Relaxed structures from a DFT study of the gas-phase protolysis Rh(acac)3 + HI → Rh(acac)2I + Hacac; Hacac: acetylacetone (enol), acac: acetylacetonate

They can include metastable forms and fragments. Learned potentials proposed many of the starting structures.

A free molecule (10 C, 14 H, 1 I, 4 O and 1 Rh atoms, singlet), relaxed in ωB97X-D3(BJ):
30
pbc="F F F"
Rh 0.136 -0.194 0.016
C 0.188 -0.284 -4.239
H -0.465 -0.749 -4.988
H 1.221 -0.64 -4.373
H 0.195 0.807 -4.387
C -0.258 -0.571 -2.828
O 0.546 -0.154 -1.931
C -1.467 -1.25 -2.604
H -2.048 -1.533 -3.481
C -1.966 -1.642 -1.351
C -3.246 -2.434 -1.27
H -3.621 -2.727 -2.259
H -3.08 -3.33 -0.654
H -4.004 -1.82 -0.759
O -1.433 -1.394 -0.22
C -0.13 0.198 4.245
H -0.165 -0.873 4.497
H 0.472 0.736 4.988
H -1.164 0.575 4.269
C 0.404 0.361 2.844
O -0.195 -0.348 1.971
C 1.477 1.235 2.605
H 1.876 1.779 3.461
C 2.114 1.43 1.369
C 3.308 2.346 1.279
H 4.136 1.816 0.786
H 3.633 2.71 2.263
H 3.042 3.204 0.642
O 1.785 0.892 0.261
I -1.295 1.855 -0.153

The products' complex (15 C, 22 H, 1 I, 6 O and 1 Rh atoms, singlet), relaxed in ωB97X-D3(BJ):
45
pbc="F F F"
Rh -0.549 0.064 0.454
C -1.854 -1.861 3.976
H -2.761 -1.261 4.154
H -2.168 -2.804 3.505
H -1.363 -2.068 4.935
C -0.962 -1.1 3.026
O -1.445 -0.99 1.852
C 0.263 -0.592 3.486
H 0.51 -0.782 4.53
C 1.207 0.125 2.731
C 2.486 0.589 3.384
H 2.464 1.688 3.443
H 2.616 0.175 4.392
H 3.34 0.308 2.751
O 1.098 0.45 1.508
C 3.523 3.822 -2.276
H 4.429 3.252 -2.535
H 3.193 4.403 -3.146
H 3.788 4.507 -1.456
C 2.462 2.879 -1.805
O 2.835 2.15 -0.772
C 1.216 2.8 -2.391
H 0.986 3.461 -3.225
C 0.201 1.923 -1.894
C -1.183 1.948 -2.461
H -1.292 2.725 -3.228
H -1.41 0.961 -2.889
H -1.895 2.114 -1.638
O 0.502 1.123 -0.966
C 0.632 -3.783 -1.065
H 1.557 -3.491 -1.586
H 0.925 -4.216 -0.097
H 0.1 -4.539 -1.658
C -0.203 -2.549 -0.815
O 0.387 -1.642 -0.153
C -1.517 -2.496 -1.319
H -1.875 -3.375 -1.855
C -2.4 -1.407 -1.225
C -3.767 -1.509 -1.86
H -3.91 -2.452 -2.404
H -3.914 -0.66 -2.545
H -4.528 -1.423 -1.069
O -2.181 -0.29 -0.659
I -1.618 2.252 1.368
H 2.077 1.568 -0.503
